Relaxed structures: P-3m1 La2O3(0001) on Fm-3m PbTe(100)

5 cells of La2O3(0001) on 3 of PbTe(100), with [1-100] along [001]; the film is strained by −0.5% and −4.2% in the plane and +3.1% along its normal. The learned potential PET-MAD placed the film on the substrate, for up to three pairs of terminations. DFT then relaxed up to 6 Å on each side of the interface, with the rest of the substrate held and the rest of the film rigid, and the same atoms of each slab alone.

The interface (30 La, 45 O, 21 Pb and 21 Te atoms), relaxed in r2SCAN+rVV10:
117
Lattice="4.6017 4.6017 0 -9.2034 4.6017 0 0 0 53.76" pbc="T T F"
Te -2.306 2.303 7.194
Te 2.296 2.303 7.194
Te -2.306 6.905 7.194
Pb -0.006 0.011 7.344
Pb -4.607 4.613 7.344
Pb -0.006 4.613 7.344
Pb -2.298 2.302 10.316
Pb -6.9 6.903 10.316
Pb -2.298 6.903 10.316
Te -4.602 4.597 10.416
Te 0 4.597 10.416
Te -4.602 9.199 10.416
Pb 0 0 13.709
Te -2.301 2.301 13.709
Te 2.301 2.301 13.709
Pb -4.602 4.602 13.709
Pb 0 4.602 13.709
Te -2.301 6.902 13.709
Te 0 0 16.963
Pb -2.301 2.301 16.963
Pb 2.301 2.301 16.963
Te -4.602 4.602 16.963
Te 0 4.602 16.963
Pb -2.301 6.902 16.963
Pb 0 0 20.217
Te -2.301 2.301 20.217
Te 2.301 2.301 20.217
Pb -4.602 4.602 20.217
Pb 0 4.602 20.217
Te -2.301 6.902 20.217
Pb 2.294 2.293 23.438
Te -4.613 4.625 23.425
Te 0.021 4.586 23.425
Pb -2.334 2.362 23.487
Pb -2.24 6.868 23.487
Te -4.617 9.187 23.596
Te -2.31 2.293 26.638
Te -2.305 6.891 26.639
Pb 4.533 4.533 26.66
Pb -4.568 4.478 26.785
Pb -0.121 4.634 26.784
Te -6.916 6.884 27.253
O -4.293 4.13 29.18
O -0.467 4.905 29.179
O -1.393 1.237 29.617
O -3.357 7.804 29.618
La -2.09 3.405 30.069
La -1.19 7.108 30.069
La 1.555 4.412 30.265
La -8.516 5.283 30.323
La -4.786 6.152 30.266
O -6.916 6.884 30.771
O -3.662 1.929 31.556
O -2.666 5.536 31.557
O -0.242 3.135 31.7
O -6.062 4.355 31.701
O -5.153 8.644 31.965
La -1.296 1.442 33.317
La -4.125 4.118 33.298
La -0.477 5.071 33.298
La -6.787 7.011 33.274
La -3.153 7.901 33.318
O 1.685 4.481 33.941
O -4.716 6.28 33.942
O -8.345 5.454 33.995
O -2.016 3.526 34.056
O -1.068 7.181 34.056
O -1.316 1.437 35.807
O -4.077 4.198 35.807
O -0.396 5.119 35.807
O -6.838 6.959 35.807
O -3.157 7.88 35.807
La -1.96 3.554 36.503
La 1.721 4.475 36.503
La -8.403 5.395 36.503
La -4.721 6.316 36.503
La -1.04 7.236 36.503
O -3.475 2.037 38.052
O 0.207 2.957 38.052
O -6.236 4.798 38.052
O -2.555 5.718 38.052
O -5.316 8.479 38.052
La -1.308 1.446 39.6
La -4.069 4.207 39.6
La -0.387 5.127 39.6
La -6.83 6.968 39.6
La -3.148 7.888 39.6
O -1.953 3.562 40.296
O 1.729 4.482 40.296
O -8.395 5.402 40.296
O -4.714 6.323 40.296
O -1.032 7.243 40.296
O -1.297 1.455 42.062
O -4.058 4.216 42.062
O -0.377 5.137 42.062
O -6.819 6.977 42.062
O -3.138 7.898 42.062
La -1.944 3.573 42.773
La 1.738 4.493 42.773
La -8.386 5.413 42.773
La -4.705 6.334 42.773
La -1.023 7.254 42.773
O -3.439 2.074 44.316
O 0.243 2.995 44.316
O -6.2 4.835 44.316
O -2.518 5.755 44.316
O -5.279 8.517 44.316
La -1.242 1.515 45.891
La -4.003 4.276 45.891
La -0.321 5.197 45.891
La -6.764 7.037 45.891
La -3.082 7.958 45.891
O -1.88 3.635 46.576
O 1.801 4.556 46.576
O -8.322 5.476 46.576
O -4.641 6.396 46.576
O -0.96 7.317 46.576

The strained slab of P-3m1 La2O3(0001) alone (30 La and 45 O atoms), relaxed in r2SCAN+rVV10:
75
Lattice="4.6017 4.6017 0 -9.2034 4.6017 0 0 0 30.24" pbc="T T F"
O -1.382 1.37 6.615
O -4.143 4.131 6.615
O -0.462 5.052 6.615
O -6.904 6.892 6.615
O -3.223 7.813 6.615
La -2.024 3.49 7.285
La 1.657 4.41 7.285
La -8.466 5.33 7.285
La -4.785 6.25 7.285
La -1.104 7.171 7.285
O -3.507 2.006 8.844
O 0.175 2.926 8.844
O -6.268 4.767 8.844
O -2.586 5.687 8.844
O -5.347 8.448 8.844
La -1.327 1.425 10.386
La -4.088 4.186 10.386
La -0.406 5.106 10.386
La -6.849 6.947 10.386
La -3.167 7.867 10.386
O -1.97 3.543 11.087
O 1.712 4.463 11.087
O -8.412 5.383 11.087
O -4.731 6.304 11.087
O -1.049 7.224 11.087
O -1.314 1.437 12.876
O -4.075 4.198 12.876
O -0.394 5.118 12.876
O -6.836 6.959 12.876
O -3.155 7.879 12.876
La -1.958 3.554 13.572
La 1.723 4.474 13.572
La -8.401 5.395 13.572
La -4.72 6.315 13.572
La -1.038 7.235 13.572
O -3.473 2.036 15.12
O 0.209 2.956 15.12
O -6.234 4.797 15.12
O -2.553 5.717 15.12
O -5.314 8.478 15.12
La -1.306 1.445 16.668
La -4.067 4.206 16.668
La -0.385 5.127 16.668
La -6.828 6.967 16.668
La -3.146 7.888 16.668
O -1.951 3.561 17.364
O 1.731 4.482 17.364
O -8.393 5.402 17.364
O -4.712 6.322 17.364
O -1.03 7.243 17.364
O -1.295 1.455 19.131
O -4.056 4.216 19.131
O -0.375 5.136 19.131
O -6.817 6.977 19.131
O -3.136 7.897 19.131
La -1.942 3.572 19.842
La 1.74 4.492 19.842
La -8.384 5.413 19.842
La -4.703 6.333 19.842
La -1.021 7.253 19.842
O -3.437 2.074 21.385
O 0.245 2.994 21.385
O -6.198 4.834 21.385
O -2.516 5.755 21.385
O -5.277 8.516 21.385
La -1.24 1.515 22.959
La -4.001 4.276 22.959
La -0.319 5.196 22.959
La -6.762 7.037 22.959
La -3.08 7.957 22.959
O -1.878 3.635 23.645
O 1.803 4.555 23.645
O -8.32 5.475 23.645
O -4.639 6.396 23.645
O -0.958 7.316 23.645
